Relaxed structures from a DFT study of interstitial H near the interface of orthorhombic Hf0.5Zr0.5O2(100) on amorphous SiO2

They can include metastable forms and reference structures, such as a clean host or a free molecule. Learned potentials proposed many of the starting structures, and made any amorphous part.

A periodic cell (HHf25O174Si37Zr25, charge +1), relaxed in r2SCAN:
262
Lattice="11.3069 0 0 0.0483 11.343 0 0 0 25.8547" pbc="T T T"
O 11.175 10.281 0.025
O 6.726 1.065 0.154
O 2.864 6.012 0.158
O 4.937 7.654 0.213
O 7.255 8.837 0.248
O 9.298 1.882 0.283
O 0.329 6.775 0.313
O 4.862 4.104 0.409
O 2.435 10.919 0.368
Zr 2.422 1.844 0.941
Zr 9.108 4.118 0.933
Hf 1.082 4.967 0.924
Hf 3.546 9.293 1.033
Zr 11.292 8.61 1.168
Zr 4.64 5.842 1.274
Zr 6.83 10.691 1.262
Hf 10.462 0.612 1.429
Hf 5.911 2.771 1.356
Hf 8.227 7.397 1.388
O 8.799 10.733 1.734
O 4.25 1.586 1.775
O 10.913 3.684 1.823
O 6.591 6.188 1.849
O 1.857 8.438 1.873
O 7.692 3.318 2.43
O 2.029 3.413 2.44
O 5.32 10.086 2.4
O 0.935 1.092 2.467
O 9.916 7.924 2.547
O 8.896 5.606 2.576
O 4.162 7.915 2.64
O 6.487 1.023 2.74
O 3.227 5.582 2.667
O 11.045 10.232 2.677
O 0.708 6.115 2.933
O 5.294 4.004 3.018
O 7.485 8.666 2.961
O 3.008 10.723 3.034
O 9.788 1.615 3.114
Zr 4.594 0.51 3.606
Zr 0.267 2.853 3.608
Zr 7.056 5.111 3.639
Zr 2.426 7.321 3.597
Zr 9.275 9.693 3.704
Hf 5.645 8.586 3.94
Hf 7.949 1.817 4.01
Hf 3.43 4.073 4.015
Hf 10.308 6.298 3.997
Hf 1.255 10.892 3.976
O 3.481 1.978 4.462
O 10.329 4.234 4.517
O 5.815 6.525 4.462
O 1.249 8.793 4.487
O 8.088 11.098 4.507
O 9.578 8.087 5.047
O 5.066 10.336 5.027
O 0.506 1.287 5.052
O 7.298 3.558 5.074
O 2.756 5.813 5.129
O 1.677 3.556 5.238
O 8.469 5.826 5.209
O 6.179 1.298 5.332
O 3.943 8.087 5.252
O 10.713 10.385 5.258
O 4.68 4.246 5.725
O 0.185 6.51 5.716
O 6.959 8.802 5.661
O 2.463 11.074 5.733
O 9.16 2.009 5.771
Zr 0.106 8.623 6.233
Zr 6.858 10.878 6.243
Zr 2.304 1.802 6.288
Zr 9.119 4.086 6.285
Zr 4.57 6.351 6.274
Hf 10.367 0.63 6.608
Hf 8.118 7.415 6.568
Hf 3.662 9.676 6.606
Hf 5.86 2.884 6.656
Hf 1.374 5.133 6.661
O 6.432 6.219 7.099
O 1.945 8.531 7.121
O 8.693 10.792 7.147
O 4.146 1.732 7.181
O 10.951 3.966 7.181
O 0.82 1.138 7.644
O 9.911 7.941 7.63
O 7.635 3.441 7.747
O 3.155 5.658 7.712
O 5.423 10.241 7.664
O 8.786 5.693 7.839
O 11.09 10.202 7.797
O 1.999 3.393 7.947
O 4.287 7.983 7.863
O 6.546 1.161 7.995
O 7.524 8.531 8.324
O 5.251 3.945 8.436
O 0.76 6.261 8.356
O 3.06 10.816 8.387
O 9.749 1.724 8.451
Zr 9.316 9.634 8.803
Zr 6.943 5.251 8.915
Zr 2.507 7.449 8.887
Zr 4.724 0.662 8.961
Zr 0.181 2.887 8.966
H 7.356 11.139 8.999
Hf 10.219 6.394 9.187
Hf 1.223 10.857 9.164
Hf 7.929 2.044 9.349
Hf 5.703 8.706 9.292
Hf 3.429 4.066 9.351
O 1.188 8.804 9.648
O 5.686 6.613 9.685
O 8.006 11.156 9.723
O 10.29 4.347 9.824
O 3.515 1.977 9.979
O 0.585 1.221 10.195
O 9.617 8.143 10.23
O 2.731 5.842 10.274
O 10.62 10.431 10.337
O 5.157 10.484 10.257
O 7.306 3.74 10.442
O 8.417 5.986 10.417
O 3.885 8.22 10.545
O 1.603 3.561 10.637
O 6.206 1.481 10.652
O 11.314 6.553 11.029
O 6.976 8.929 10.961
O 9.171 2.178 11.121
O 4.655 4.296 11.071
O 2.252 10.864 11.15
Zr 0.127 8.679 11.447
Zr 2.215 1.596 11.548
Zr 9.05 4.299 11.531
Zr 4.463 6.418 11.465
Hf 10.183 0.49 11.717
Zr 6.694 10.955 11.716
Hf 8.234 7.58 11.843
Hf 1.256 5.293 11.876
Hf 5.919 3.061 12.145
O 6.393 6.393 12.172
O 1.819 8.234 12.283
Hf 3.35 9.51 12.327
O 8.523 11.118 12.348
O 10.888 3.999 12.523
O 0.367 1.521 12.725
O 3.022 5.848 12.861
O 9.89 8.223 12.881
O 3.516 1.056 12.977
O 8.794 5.838 13.009
O 11.006 10.353 12.971
O 5.152 10.41 13.128
O 6.121 1.27 13.177
O 7.481 3.831 13.246
O 4.628 7.781 13.187
O 1.941 3.353 13.29
Si 0.336 2.945 13.477
O 7.297 8.325 13.537
O 4.581 3.462 13.622
Si 6.116 7.269 13.585
Si 4.808 0.534 13.825
O 0.812 5.866 13.803
Si 10.346 9.295 14.036
Si 7.83 5.182 14.172
O 2.682 9.894 14.166
Si 3.205 3.557 14.424
Si 2.289 6.155 14.356
O 6.503 6.054 14.631
O 0.309 8.717 14.829
O 11.068 2.765 14.921
O 9.205 9.633 15.127
O 2.925 4.933 15.212
O 2.553 7.483 15.207
Si 1.873 8.958 15.196
O 4.754 0.688 15.444
O 2.865 2.379 15.486
O 8.715 5 15.501
O 0.363 0.323 15.973
Si 11.075 1.799 16.222
Si 4.092 1.852 16.401
O 9.523 7.378 16.444
O 9.516 1.611 16.595
O 5.047 3.172 16.556
Si 9.211 8.967 16.631
Si 9.423 5.792 16.744
O 1.787 9.585 16.701
O 10.818 5.033 17.072
Si 0.547 10.526 17.151
O 0.559 2.644 17.347
O 7.492 3.094 17.323
O 7.785 9.163 17.422
O 10.451 9.712 17.386
Si 6.035 3.598 17.77
O 3.657 1.415 17.9
Si 8.697 2.189 17.861
Si 11.09 3.827 18.141
O 8.633 5.594 18.121
O 6.092 5.174 18.164
O 0.807 0.013 18.504
O 8.082 0.946 18.671
O 9.732 3.114 18.712
Si 7.075 8.93 18.896
Si 7.336 5.826 19.02
O 5.562 2.753 19.062
O 5.461 9.075 19.179
O 7.313 7.398 19.308
Si 4.25 1.86 19.366
O 0.679 4.336 19.353
O 1.286 6.915 19.69
O 7.794 9.969 19.903
Si 8.445 0.075 19.979
Si 0.313 10.963 19.978
O 0.553 9.385 20.068
O 10.068 11.264 20.107
O 4.71 0.542 20.151
O 3.291 2.674 20.406
O 7.478 5.07 20.433
Si 1.169 5.452 20.378
O 3.084 8.752 20.416
Si 1.551 8.251 20.573
Si 4.692 8.805 20.605
O 2.633 5.119 20.943
O 1.002 0.451 21.131
O 5.083 4.378 21.203
O 7.963 0.9 21.256
O 5.189 7.444 21.34
Si 3.573 3.924 21.436
Si 4.693 0.163 21.731
Si 6.586 4.624 21.702
O 0.175 5.538 21.658
O 5.08 9.938 21.704
O 1.076 7.954 22.101
O 7.214 3.264 22.28
O 3.266 0.412 22.386
Si 7.232 1.668 22.434
Si 1.695 0.659 22.557
O 5.743 1.06 22.571
O 6.499 5.776 22.842
Si 0.448 6.634 22.824
Si 5.462 7.023 22.883
O 3.39 3.683 23.037
O 1.403 2.14 23.148
O 4.084 6.681 23.647
O 10.394 6.783 23.677
O 6.169 8.223 23.736
O 1.217 10.93 23.668
O 8.097 1.396 23.783
O 1.602 6.205 23.859
Si 2.517 2.855 24.123
Si 2.818 6.942 24.653
O 3.313 1.736 24.964
O 2.646 8.473 25.154
Si 5.877 8.68 25.238
Si 7.923 1.902 25.278
Si 10.182 6.445 25.26
Si 1.13 11.109 25.252
O 1.872 3.587 25.48
O 10.677 4.792 25.51
O 7.428 3.404 25.642
O 5.203 10.105 25.625
O 0.589 1.234 25.788
O 8.635 5.899 25.809
O 9.676 7.992 25.851

A periodic cell (HHf25O174Si37Zr25, charge +1), relaxed in r2SCAN:
262
Lattice="11.3069 0 0 0.0483 11.343 0 0 0 25.8547" pbc="T T T"
O 11.167 10.27 0.024
O 2.862 5.997 0.144
O 6.726 1.05 0.166
O 4.933 7.642 0.203
O 7.253 8.823 0.231
O 9.297 1.876 0.286
O 0.328 6.761 0.309
O 4.862 4.093 0.406
O 2.429 10.904 0.357
Zr 2.409 1.832 0.939
Zr 9.109 4.103 0.937
Hf 1.085 4.957 0.929
Hf 3.536 9.274 1.006
Zr 11.284 8.596 1.161
Zr 4.629 5.829 1.271
Zr 6.825 10.664 1.259
Hf 10.455 0.604 1.432
Hf 5.906 2.758 1.355
Hf 8.221 7.382 1.376
O 8.8 10.72 1.727
O 4.242 1.576 1.769
O 10.913 3.677 1.828
O 6.58 6.19 1.85
O 1.844 8.434 1.868
O 7.684 3.301 2.435
O 2.026 3.395 2.447
O 5.287 10.061 2.362
O 0.924 1.082 2.467
O 9.906 7.909 2.541
O 8.886 5.596 2.578
O 4.133 7.886 2.62
O 3.198 5.571 2.651
O 11.043 10.22 2.682
O 6.475 0.997 2.752
O 0.697 6.115 2.936
O 7.471 8.678 2.93
O 5.287 4.002 3.009
O 2.986 10.726 3.026
O 9.78 1.605 3.116
Zr 4.564 0.499 3.585
Zr 0.261 2.844 3.618
Zr 7.055 5.096 3.637
Zr 2.394 7.317 3.603
Zr 9.286 9.669 3.687
Hf 5.618 8.538 3.885
Hf 7.94 1.802 4.019
Hf 3.427 4.074 4.009
Hf 10.301 6.284 4.01
Hf 1.245 10.887 3.987
O 5.792 6.499 4.442
O 3.508 1.984 4.469
O 10.335 4.234 4.521
O 1.233 8.8 4.5
O 8.105 11.071 4.494
O 9.57 8.079 5.05
O 5.056 10.295 4.968
O 0.512 1.283 5.055
O 7.291 3.545 5.07
O 2.759 5.808 5.122
O 1.688 3.549 5.242
O 8.467 5.811 5.221
O 3.932 8.081 5.246
O 10.684 10.388 5.295
O 6.207 1.262 5.371
O 6.956 8.743 5.604
O 4.691 4.247 5.724
O 0.192 6.526 5.716
O 2.491 11.094 5.717
O 9.169 2.017 5.763
Zr 6.819 10.741 6.12
Zr 2.334 1.808 6.299
Zr 9.119 4.071 6.313
Zr 4.577 6.356 6.274
Zr 0.07 8.632 6.274
Hf 10.373 0.655 6.63
Hf 5.874 2.908 6.645
Hf 8.148 7.397 6.593
Hf 3.646 9.68 6.604
Hf 1.381 5.141 6.66
O 6.435 6.229 7.104
O 1.922 8.595 7.137
O 4.205 1.725 7.197
O 10.967 3.99 7.171
O 8.563 10.949 7.242
O 0.838 1.136 7.613
O 9.894 7.97 7.647
O 5.412 10.268 7.628
O 3.164 5.672 7.706
O 7.631 3.449 7.757
H 7.469 0.524 7.871
O 2.025 3.398 7.942
O 8.79 5.706 7.852
O 4.288 8.002 7.853
O 10.977 10.254 7.854
O 6.664 1.132 8.068
O 0.769 6.279 8.348
O 7.514 8.587 8.284
O 9.776 1.805 8.445
O 5.259 3.941 8.438
O 3.071 10.838 8.394
Zr 6.949 5.251 8.928
Zr 2.518 7.46 8.892
Zr 9.198 9.761 8.937
Zr 4.72 0.651 8.991
Zr 0.199 2.92 8.971
Hf 10.23 6.443 9.192
Hf 1.206 10.851 9.16
Hf 5.712 8.735 9.278
Hf 3.44 4.073 9.367
Hf 8.018 2.064 9.507
O 1.208 8.793 9.649
O 5.709 6.647 9.681
O 10.292 4.374 9.832
O 8.296 0.026 10.014
O 3.536 1.989 9.993
O 0.627 1.242 10.129
O 9.634 8.187 10.233
O 2.74 5.864 10.275
O 5.187 10.498 10.256
O 8.429 6.036 10.42
O 10.727 10.406 10.399
O 7.318 3.791 10.488
O 3.912 8.249 10.534
O 1.617 3.582 10.64
O 6.218 1.523 10.665
O 7.095 9.027 10.882
O 11.315 6.566 11.036
O 4.671 4.338 11.067
O 2.269 10.87 11.13
O 9.191 2.276 11.232
Zr 2.186 1.585 11.541
Zr 4.463 6.453 11.465
Zr 0.161 8.694 11.471
Zr 9.068 4.378 11.567
Hf 10.026 0.443 11.711
Zr 6.772 11.021 11.71
Hf 8.254 7.628 11.841
Hf 1.263 5.31 11.886
Hf 5.915 3.106 12.169
O 6.401 6.461 12.161
O 1.866 8.245 12.281
Hf 3.374 9.55 12.333
O 10.894 4.049 12.543
O 0.296 1.529 12.633
O 8.489 11.155 12.63
O 3.043 5.846 12.87
O 9.904 8.245 12.888
O 3.497 1.037 12.974
O 8.792 5.896 13.04
O 11.006 10.378 12.979
O 5.189 10.441 13.094
O 6.111 1.32 13.176
O 4.624 7.824 13.181
O 1.911 3.327 13.293
O 7.459 3.897 13.27
Si 0.298 2.918 13.442
O 7.289 8.404 13.498
O 4.546 3.472 13.617
Si 6.12 7.338 13.572
Si 4.813 0.549 13.808
O 0.824 5.911 13.796
Si 10.357 9.322 14.047
Si 7.817 5.239 14.193
O 2.707 9.909 14.176
Si 3.171 3.548 14.425
Si 2.302 6.166 14.358
O 6.504 6.139 14.634
O 0.331 8.735 14.822
O 11.035 2.715 14.886
O 2.893 4.923 15.217
O 2.579 7.492 15.21
Si 1.895 8.967 15.197
O 9.22 9.623 15.151
O 4.761 0.693 15.43
O 2.86 2.371 15.493
O 8.687 5.024 15.524
O 0.363 0.3 15.97
Si 11.062 1.773 16.203
Si 4.098 1.848 16.395
O 9.543 7.373 16.469
O 9.509 1.579 16.597
O 5.051 3.17 16.557
Si 9.229 8.96 16.651
O 1.807 9.581 16.708
Si 9.426 5.789 16.763
O 10.817 5.013 17.062
Si 0.562 10.516 17.156
O 0.553 2.628 17.316
O 7.498 3.082 17.325
O 7.801 9.152 17.44
O 10.47 9.7 17.406
Si 6.042 3.588 17.771
O 3.667 1.403 17.895
Si 8.697 2.169 17.862
Si 11.093 3.804 18.125
O 8.653 5.585 18.148
O 6.107 5.164 18.168
O 0.823 0.008 18.507
O 8.073 0.934 18.679
O 9.74 3.09 18.706
Si 7.081 8.916 18.907
Si 7.345 5.814 19.033
O 5.565 2.744 19.064
O 5.464 9.059 19.177
O 0.688 4.312 19.336
O 7.318 7.385 19.323
Si 4.254 1.847 19.362
O 1.276 6.896 19.68
O 7.79 9.959 19.92
Si 8.446 0.063 19.984
Si 0.317 10.952 19.974
O 4.71 0.528 20.149
O 0.556 9.374 20.068
O 10.07 11.25 20.093
O 3.292 2.658 20.403
O 7.48 5.051 20.444
Si 1.165 5.43 20.365
O 3.082 8.724 20.407
Si 1.547 8.231 20.565
Si 4.689 8.784 20.599
O 2.629 5.103 20.937
O 0.996 0.443 21.132
O 5.08 4.365 21.204
O 7.979 0.889 21.265
O 5.189 7.423 21.331
Si 3.57 3.91 21.432
O 0.168 5.513 21.645
Si 4.689 0.144 21.727
Si 6.582 4.604 21.707
O 5.066 9.917 21.701
O 1.07 7.929 22.093
O 7.205 3.244 22.29
O 3.263 0.402 22.386
Si 7.231 1.647 22.439
Si 1.692 0.648 22.555
O 5.745 1.032 22.569
O 6.495 5.756 22.846
Si 0.442 6.607 22.812
Si 5.459 7.004 22.874
O 3.385 3.671 23.034
O 1.399 2.128 23.15
O 4.078 6.666 23.635
O 10.39 6.756 23.671
O 6.167 8.206 23.724
O 1.208 10.919 23.663
O 8.091 1.378 23.791
O 1.596 6.178 23.848
Si 2.514 2.844 24.123
Si 2.811 6.92 24.637
O 3.308 1.726 24.966
O 2.636 8.452 25.138
Si 5.874 8.666 25.222
Si 1.12 11.098 25.247
Si 7.919 1.888 25.284
Si 10.181 6.425 25.255
O 1.868 3.574 25.483
O 10.677 4.776 25.514
O 7.423 3.39 25.648
O 5.2 10.092 25.602
O 0.582 1.222 25.786
O 8.632 5.88 25.808
O 9.673 7.973 25.841

A periodic cell (HHf25O174Si37Zr25, charge +1), relaxed in r2SCAN:
262
Lattice="11.3069 0 0 0.0483 11.343 0 0 0 25.8547" pbc="T T T"
O 9.691 7.995 -0.002
O 11.191 10.283 0.031
O 6.742 1.064 0.149
O 2.876 6.013 0.159
O 4.948 7.656 0.213
O 7.269 8.839 0.246
O 9.316 1.877 0.276
O 0.343 6.779 0.312
O 4.88 4.107 0.4
O 2.453 10.922 0.374
Zr 2.441 1.846 0.945
Zr 9.125 4.118 0.93
Hf 1.096 4.972 0.929
Hf 3.562 9.293 1.037
Zr 11.306 8.612 1.173
Hf 5.929 2.774 1.349
Zr 4.657 5.841 1.272
Zr 6.848 10.693 1.265
Hf 10.481 0.614 1.431
Hf 8.242 7.401 1.389
O 8.816 10.736 1.737
O 4.268 1.593 1.78
O 10.929 3.683 1.822
O 6.607 6.19 1.843
O 1.873 8.444 1.876
O 7.708 3.322 2.421
O 2.047 3.416 2.441
O 5.342 10.097 2.414
O 0.956 1.094 2.467
O 9.931 7.93 2.548
O 8.915 5.61 2.571
O 4.181 7.926 2.644
O 6.511 1.028 2.729
O 3.244 5.59 2.665
O 11.063 10.238 2.682
O 0.726 6.12 2.928
O 5.311 4.012 3.008
O 7.501 8.671 2.961
O 9.807 1.617 3.112
O 3.032 10.73 3.051
Zr 4.627 0.517 3.615
Zr 0.287 2.854 3.609
Zr 7.073 5.116 3.632
Zr 2.448 7.332 3.599
Zr 9.288 9.704 3.708
Hf 7.967 1.82 4.005
Hf 3.448 4.078 4.01
Hf 10.327 6.303 3.993
Hf 5.663 8.601 3.954
Hf 1.276 10.896 3.982
O 3.508 1.982 4.472
O 10.35 4.239 4.512
O 5.834 6.535 4.456
O 1.268 8.797 4.489
O 8.101 11.106 4.516
O 9.597 8.093 5.042
O 0.531 1.293 5.051
O 7.317 3.56 5.06
O 2.776 5.82 5.123
O 5.084 10.351 5.056
O 1.7 3.561 5.235
O 8.488 5.83 5.198
O 6.184 1.306 5.307
O 3.959 8.1 5.257
O 10.737 10.389 5.26
O 4.695 4.251 5.715
O 0.206 6.516 5.713
O 6.975 8.815 5.666
O 9.181 2.012 5.765
O 2.479 11.078 5.757
Zr 0.121 8.63 6.235
Zr 2.341 1.808 6.294
Zr 9.135 4.088 6.274
Zr 4.591 6.357 6.264
Zr 6.878 10.907 6.277
Hf 10.393 0.636 6.607
Hf 5.873 2.879 6.644
Hf 1.398 5.136 6.648
Hf 8.14 7.424 6.553
Hf 3.687 9.694 6.627
O 6.454 6.226 7.083
O 1.966 8.548 7.127
O 8.73 10.791 7.132
O 4.169 1.732 7.222
O 10.971 3.978 7.173
O 0.858 1.129 7.635
O 9.928 7.943 7.618
O 7.638 3.45 7.723
O 3.175 5.669 7.704
O 5.442 10.251 7.713
O 8.808 5.69 7.824
O 11.099 10.201 7.806
O 6.589 1.15 7.916
O 2.022 3.4 7.939
O 4.323 7.987 7.853
O 0.795 6.264 8.348
O 7.542 8.543 8.297
O 9.779 1.726 8.437
O 5.259 3.973 8.418
O 3.111 10.779 8.458
Zr 9.301 9.661 8.793
Zr 0.199 2.874 8.944
Zr 6.951 5.248 8.885
Zr 2.54 7.464 8.874
Zr 4.823 0.676 9.018
Hf 10.261 6.382 9.148
Hf 1.247 10.841 9.158
Hf 7.908 2.021 9.316
Hf 3.446 4.063 9.344
Hf 5.721 8.725 9.277
O 1.198 8.78 9.648
O 5.711 6.627 9.676
O 10.321 4.332 9.823
H 7.231 10.987 9.828
O 8.171 11.238 9.818
O 3.497 1.966 10
O 0.604 1.216 10.168
O 9.671 8.12 10.196
O 2.751 5.855 10.265
O 6.116 1.667 10.418
O 7.351 3.766 10.419
O 8.46 5.964 10.382
O 10.635 10.414 10.351
O 5.429 10.517 10.388
O 3.928 8.272 10.531
O 1.612 3.564 10.633
O 7.157 8.861 10.852
O 11.324 6.543 11.036
O 9.142 2.171 11.15
O 4.688 4.334 11.058
O 2.191 10.827 11.151
Zr 4.463 6.459 11.436
Zr 0.153 8.683 11.435
Zr 2.182 1.576 11.524
Zr 9.075 4.264 11.505
Hf 10.087 0.45 11.717
Hf 8.339 7.492 11.745
Hf 1.264 5.275 11.861
Hf 5.924 3.011 12.024
O 6.427 6.505 12.145
Zr 6.762 10.419 12.187
O 1.836 8.236 12.308
O 10.888 3.987 12.524
Hf 3.265 9.594 12.452
O 8.516 11.108 12.582
O 0.294 1.489 12.681
O 3.041 5.839 12.84
O 9.873 8.213 12.867
O 3.411 0.828 12.981
O 6.053 1.159 13.003
O 8.812 5.831 12.992
O 11.011 10.322 12.976
O 7.396 3.881 13.23
O 4.604 7.814 13.173
O 1.921 3.276 13.269
O 7.186 8.598 13.361
O 5.095 10.326 13.413
Si 0.306 2.898 13.456
O 4.525 3.272 13.537
Si 6.122 7.391 13.521
Si 4.774 0.561 13.829
O 0.835 5.817 13.799
Si 10.33 9.274 14.034
Si 7.814 5.212 14.141
Si 2.312 6.116 14.34
O 2.574 9.873 14.27
Si 3.19 3.487 14.384
O 6.605 6.26 14.601
O 11.07 2.723 14.911
O 0.25 8.643 14.853
O 9.168 9.592 15.116
O 2.983 4.886 15.156
O 2.527 7.429 15.234
Si 1.801 8.882 15.266
O 4.804 0.784 15.439
O 2.839 2.36 15.497
O 8.664 4.992 15.49
O 0.34 0.284 15.991
Si 11.064 1.771 16.222
Si 4.086 1.89 16.417
O 9.485 7.357 16.446
O 9.498 1.605 16.582
O 5.01 3.23 16.58
Si 9.169 8.944 16.63
Si 9.391 5.768 16.736
O 1.7 9.499 16.772
O 10.788 5.004 17.041
Si 0.492 10.5 17.183
O 0.544 2.625 17.344
O 7.471 3.084 17.317
O 7.735 9.142 17.405
O 10.382 9.708 17.402
Si 6.027 3.612 17.784
O 3.663 1.421 17.909
Si 8.681 2.18 17.851
Si 11.072 3.814 18.128
O 8.627 5.574 18.128
O 6.091 5.184 18.185
O 0.754 0.01 18.519
O 8.081 0.93 18.659
O 9.716 3.102 18.703
Si 7.054 8.919 18.895
Si 7.34 5.824 19.039
O 5.567 2.755 19.073
O 5.441 9.053 19.177
O 0.658 4.343 19.335
O 7.325 7.397 19.32
Si 4.257 1.859 19.377
O 1.272 6.913 19.687
O 7.771 9.967 19.89
Si 8.422 0.071 19.98
Si 0.286 10.958 20.003
O 0.541 9.382 20.077
O 10.04 11.248 20.149
O 4.722 0.539 20.156
O 3.295 2.668 20.415
Si 1.158 5.447 20.37
O 3.074 8.746 20.418
O 7.483 5.066 20.45
Si 1.541 8.246 20.575
Si 4.681 8.794 20.61
O 2.625 5.11 20.925
O 0.986 0.453 21.142
O 7.923 0.909 21.239
O 5.079 4.389 21.203
O 5.185 7.438 21.344
Si 3.571 3.927 21.437
Si 4.692 0.156 21.735
Si 6.58 4.624 21.714
O 0.175 5.529 21.659
O 5.075 9.93 21.702
O 1.074 7.947 22.103
O 7.195 3.261 22.296
O 3.259 0.405 22.376
Si 7.219 1.664 22.441
Si 1.693 0.659 22.563
O 5.733 1.049 22.59
Si 0.451 6.625 22.826
O 6.499 5.777 22.852
Si 5.463 7.026 22.889
O 3.388 3.691 23.036
O 1.408 2.141 23.152
O 4.086 6.684 23.651
O 10.399 6.779 23.678
O 6.172 8.229 23.736
O 1.224 10.929 23.674
O 8.105 1.39 23.775
O 1.609 6.203 23.86
Si 2.523 2.857 24.127
Si 2.821 6.943 24.657
O 3.324 1.737 24.96
O 2.653 8.475 25.158
Si 5.889 8.682 25.241
Si 7.941 1.898 25.273
Si 10.195 6.448 25.262
Si 1.146 11.109 25.259
O 1.885 3.587 25.485
O 10.693 4.795 25.511
O 7.448 3.402 25.634
O 5.215 10.107 25.633
O 0.606 1.235 25.79
O 8.649 5.901 25.809
